Relaxed surfaces of Pt3Ni5 (Cmmm)

Miller indices refer to the conventional cell with roughly a = 7.5 Å, b = 7.2 Å, c = 3.7 Å. A slab's termination, or an adsorbate's site, needn't be the most stable one. Unless it was free, the lattice is the bulk crystal's, which may come from another functional.

A (221) slab (20 Ni and 12 Pt atoms, net moment 20.1 μB), relaxed in RPBE:
32
Lattice="5.2782 0 0 0.1371 9.2196 0 0 0 20.8035" pbc="T T F"
Pt 5.293 6.182 7.134
Pt 1.409 8.535 7.126
Ni 2.599 1.578 7.246
Ni 5.19 1.594 7.212
Ni 1.281 3.916 7.215
Pt 3.886 3.856 7.199
Ni 2.619 6.181 7.216
Ni 3.989 8.523 7.201
Ni 2.491 0.073 9.328
Pt 5.133 0.074 9.33
Pt 1.274 2.421 9.298
Ni 3.86 2.389 9.324
Ni 2.582 4.691 9.341
Ni 5.213 4.698 9.316
Ni 1.279 6.995 9.313
Pt 3.864 6.958 9.385
Pt 1.277 5.522 11.418
Pt 3.73 0.84 11.506
Ni 1.144 0.871 11.479
Ni 2.513 3.188 11.475
Pt 5.149 3.187 11.473
Ni 3.863 5.485 11.491
Ni 2.559 7.789 11.463
Ni 5.206 7.782 11.488
Ni 2.405 1.683 13.558
Ni 5.092 1.666 13.592
Ni 1.152 3.957 13.602
Ni 2.522 6.299 13.588
Pt 1.255 8.625 13.605
Ni 3.86 8.564 13.589
Pt 3.732 3.946 13.677
Pt 5.126 6.298 13.67

A (221) slab with H added as an adsorbate (1 H, 40 Ni and 24 Pt atoms, net moment 39.3 μB), relaxed in RPBE with the first 32 atoms held:
65
Lattice="-5.1411 9.2196 0 -10.5563 0 0 0 0 20.8035" pbc="T T F"
Pt -11.949 3.856 5.949
Pt -6.67 3.856 5.949
Pt -10.541 6.182 5.884
Pt -5.263 6.182 5.884
Pt -14.426 8.535 5.876
Pt -9.148 8.535 5.876
Ni -10.645 1.594 5.962
Ni -7.957 1.578 5.996
Ni -5.367 1.594 5.962
Ni -2.679 1.578 5.996
Ni -9.275 3.916 5.965
Ni -3.997 3.916 5.965
Ni -13.216 6.181 5.966
Ni -7.937 6.181 5.966
Ni -11.846 8.523 5.951
Ni -6.567 8.523 5.951
Pt -9.282 2.421 8.048
Pt -4.004 2.421 8.048
Ni -8.066 0.073 8.078
Pt -5.423 0.074 8.08
Ni -2.788 0.073 8.078
Pt -0.145 0.074 8.08
Ni -6.696 2.389 8.074
Ni -1.418 2.389 8.074
Ni -10.622 4.698 8.066
Ni -7.974 4.691 8.091
Ni -5.344 4.698 8.066
Ni -2.696 4.691 8.091
Pt -11.971 6.958 8.135
Ni -9.278 6.995 8.063
Pt -6.693 6.958 8.135
Ni -4 6.995 8.063
Ni -9.412 0.871 10.225
Ni -4.131 0.87 10.228
Pt -10.688 3.19 10.216
Ni -8.041 3.19 10.219
Pt -5.408 3.185 10.217
Ni -2.765 3.187 10.22
Ni -11.971 5.488 10.236
Pt -9.278 5.515 10.177
Ni -6.694 5.485 10.236
Pt -4.001 5.522 10.165
Ni -13.276 7.793 10.206
Ni -10.627 7.783 10.237
Ni -7.996 7.791 10.212
Ni -5.351 7.783 10.232
Pt -6.832 0.845 10.26
Pt -1.537 0.846 10.264
Ni -8.151 1.682 12.326
Ni -5.461 1.667 12.338
Ni -2.875 1.684 12.306
Ni -4.131 3.954 12.349
Ni -13.309 6.305 12.333
Ni -8.031 6.301 12.337
Pt -14.58 8.606 12.343
Ni -11.973 8.563 12.334
Ni -6.696 8.56 12.336
Ni -10.74 1.673 12.364
Pt -12.123 3.96 12.414
Ni -9.406 3.959 12.381
Pt -6.803 3.956 12.42
Pt -10.706 6.297 12.418
Pt -5.428 6.298 12.418
Pt -9.301 8.623 12.353
H -9.439 2.442 13.192

A (221) slab with H added as an adsorbate (1 H, 40 Ni and 24 Pt atoms, net moment 39.4 μB), relaxed in RPBE with the first 32 atoms held:
65
Lattice="-5.1411 9.2196 0 -10.5563 0 0 0 0 20.8035" pbc="T T F"
Pt -11.949 3.856 5.949
Pt -6.67 3.856 5.949
Pt -10.541 6.182 5.884
Pt -5.263 6.182 5.884
Pt -14.426 8.535 5.876
Pt -9.148 8.535 5.876
Ni -10.645 1.594 5.962
Ni -7.957 1.578 5.996
Ni -5.367 1.594 5.962
Ni -2.679 1.578 5.996
Ni -9.275 3.916 5.965
Ni -3.997 3.916 5.965
Ni -13.216 6.181 5.966
Ni -7.937 6.181 5.966
Ni -11.846 8.523 5.951
Ni -6.567 8.523 5.951
Pt -9.282 2.421 8.048
Pt -4.004 2.421 8.048
Ni -8.066 0.073 8.078
Pt -5.423 0.074 8.08
Ni -2.788 0.073 8.078
Pt -0.145 0.074 8.08
Ni -6.696 2.389 8.074
Ni -1.418 2.389 8.074
Ni -10.622 4.698 8.066
Ni -7.974 4.691 8.091
Ni -5.344 4.698 8.066
Ni -2.696 4.691 8.091
Pt -11.971 6.958 8.135
Ni -9.278 6.995 8.063
Pt -6.693 6.958 8.135
Ni -4 6.995 8.063
Ni -9.412 0.871 10.229
Ni -4.138 0.873 10.228
Pt -10.68 3.184 10.225
Ni -8.038 3.191 10.225
Pt -5.412 3.192 10.227
Ni -2.764 3.186 10.224
Ni -11.969 5.482 10.236
Pt -9.277 5.516 10.172
Ni -6.691 5.482 10.239
Pt -3.998 5.52 10.163
Ni -13.275 7.791 10.207
Ni -10.628 7.781 10.236
Ni -7.998 7.786 10.207
Ni -5.35 7.78 10.233
Pt -6.83 0.845 10.258
Pt -1.549 0.839 10.25
Ni -10.772 1.643 12.338
Ni -8.172 1.667 12.334
Ni -5.44 1.657 12.334
Ni -2.87 1.677 12.306
Ni -4.124 3.956 12.347
Ni -13.307 6.296 12.332
Ni -8.026 6.316 12.327
Pt -14.576 8.615 12.345
Ni -11.973 8.559 12.333
Ni -6.691 8.555 12.333
Pt -12.103 3.943 12.423
Ni -9.427 3.943 12.383
Pt -10.705 6.292 12.417
Pt -5.421 6.286 12.408
Pt -9.299 8.618 12.351
Pt -6.806 3.95 12.486
H -8.141 3.165 13.324

A (221) slab with H added as an adsorbate (1 H, 40 Ni and 24 Pt atoms, net moment 39.2 μB), relaxed in RPBE with the first 32 atoms held:
65
Lattice="-5.1411 9.2196 0 -10.5563 0 0 0 0 20.8035" pbc="T T F"
Pt -11.949 3.856 5.949
Pt -6.67 3.856 5.949
Pt -10.541 6.182 5.884
Pt -5.263 6.182 5.884
Pt -14.426 8.535 5.876
Pt -9.148 8.535 5.876
Ni -10.645 1.594 5.962
Ni -7.957 1.578 5.996
Ni -5.367 1.594 5.962
Ni -2.679 1.578 5.996
Ni -9.275 3.916 5.965
Ni -3.997 3.916 5.965
Ni -13.216 6.181 5.966
Ni -7.937 6.181 5.966
Ni -11.846 8.523 5.951
Ni -6.567 8.523 5.951
Pt -9.282 2.421 8.048
Pt -4.004 2.421 8.048
Ni -8.066 0.073 8.078
Pt -5.423 0.074 8.08
Ni -2.788 0.073 8.078
Pt -0.145 0.074 8.08
Ni -6.696 2.389 8.074
Ni -1.418 2.389 8.074
Ni -10.622 4.698 8.066
Ni -7.974 4.691 8.091
Ni -5.344 4.698 8.066
Ni -2.696 4.691 8.091
Pt -11.971 6.958 8.135
Ni -9.278 6.995 8.063
Pt -6.693 6.958 8.135
Ni -4 6.995 8.063
Pt -1.549 0.839 10.25
Ni -9.419 0.875 10.233
Ni -4.131 0.873 10.23
Pt -10.689 3.186 10.228
Ni -8.042 3.187 10.224
Pt -5.403 3.185 10.22
Ni -2.759 3.187 10.231
Ni -11.97 5.481 10.243
Pt -9.281 5.519 10.164
Ni -6.692 5.483 10.237
Pt -3.996 5.518 10.167
Ni -13.277 7.79 10.207
Ni -10.629 7.782 10.233
Ni -8 7.789 10.206
Ni -5.349 7.779 10.234
Pt -6.829 0.841 10.251
Ni -8.149 1.679 12.304
Ni -5.461 1.662 12.336
Ni -2.873 1.656 12.332
Ni -9.381 3.97 12.344
Ni -4.131 3.958 12.35
Ni -13.307 6.299 12.33
Ni -8.031 6.294 12.332
Ni -6.697 8.536 12.326
Pt -14.578 8.616 12.349
Ni -11.973 8.562 12.332
Pt -9.3 8.62 12.347
Ni -10.738 1.64 12.36
Pt -6.813 3.939 12.426
Pt -10.704 6.3 12.41
Pt -5.422 6.289 12.419
Pt -12.087 3.973 12.485
H -1.548 2.392 13.259

A (221) slab with O added as an adsorbate (40 Ni, 1 O and 24 Pt atoms, net moment 39.4 μB), relaxed in RPBE with the first 32 atoms held:
65
Lattice="-5.1411 9.2196 0 -10.5563 0 0 0 0 20.8035" pbc="T T F"
Pt -11.949 3.856 5.949
Pt -6.67 3.856 5.949
Pt -10.541 6.182 5.884
Pt -5.263 6.182 5.884
Pt -14.426 8.535 5.876
Pt -9.148 8.535 5.876
Ni -10.645 1.594 5.962
Ni -7.957 1.578 5.996
Ni -5.367 1.594 5.962
Ni -2.679 1.578 5.996
Ni -9.275 3.916 5.965
Ni -3.997 3.916 5.965
Ni -13.216 6.181 5.966
Ni -7.937 6.181 5.966
Ni -11.846 8.523 5.951
Ni -6.567 8.523 5.951
Pt -9.282 2.421 8.048
Pt -4.004 2.421 8.048
Ni -8.066 0.073 8.078
Pt -5.423 0.074 8.08
Ni -2.788 0.073 8.078
Pt -0.145 0.074 8.08
Ni -6.696 2.389 8.074
Ni -1.418 2.389 8.074
Ni -10.622 4.698 8.066
Ni -7.974 4.691 8.091
Ni -5.344 4.698 8.066
Ni -2.696 4.691 8.091
Pt -11.971 6.958 8.135
Ni -9.278 6.995 8.063
Pt -6.693 6.958 8.135
Ni -4 6.995 8.063
Ni -9.41 0.869 10.224
Ni -4.139 0.872 10.226
Pt -10.692 3.182 10.212
Ni -8.047 3.181 10.214
Pt -5.41 3.189 10.226
Ni -2.769 3.189 10.221
Ni -11.977 5.488 10.229
Pt -9.282 5.519 10.161
Ni -6.693 5.489 10.23
Pt -4.002 5.508 10.189
Ni -13.278 7.791 10.21
Ni -10.636 7.781 10.226
Ni -7.999 7.793 10.201
Ni -5.351 7.786 10.233
Pt -6.81 0.846 10.276
Pt -1.563 0.849 10.27
Ni -10.741 1.666 12.337
Ni -8.166 1.686 12.304
Ni -13.317 6.31 12.335
Ni -8.039 6.306 12.334
Pt -14.583 8.626 12.35
Ni -11.984 8.556 12.336
Pt -9.305 8.571 12.33
Ni -6.695 8.567 12.334
Ni -5.518 1.651 12.423
Ni -2.843 1.654 12.385
Pt -12.063 3.976 12.41
Ni -9.426 3.953 12.352
Pt -6.888 3.984 12.398
Pt -10.71 6.297 12.416
Pt -5.44 6.308 12.415
Ni -4.137 4.003 12.454
O -4.164 2.423 13.426
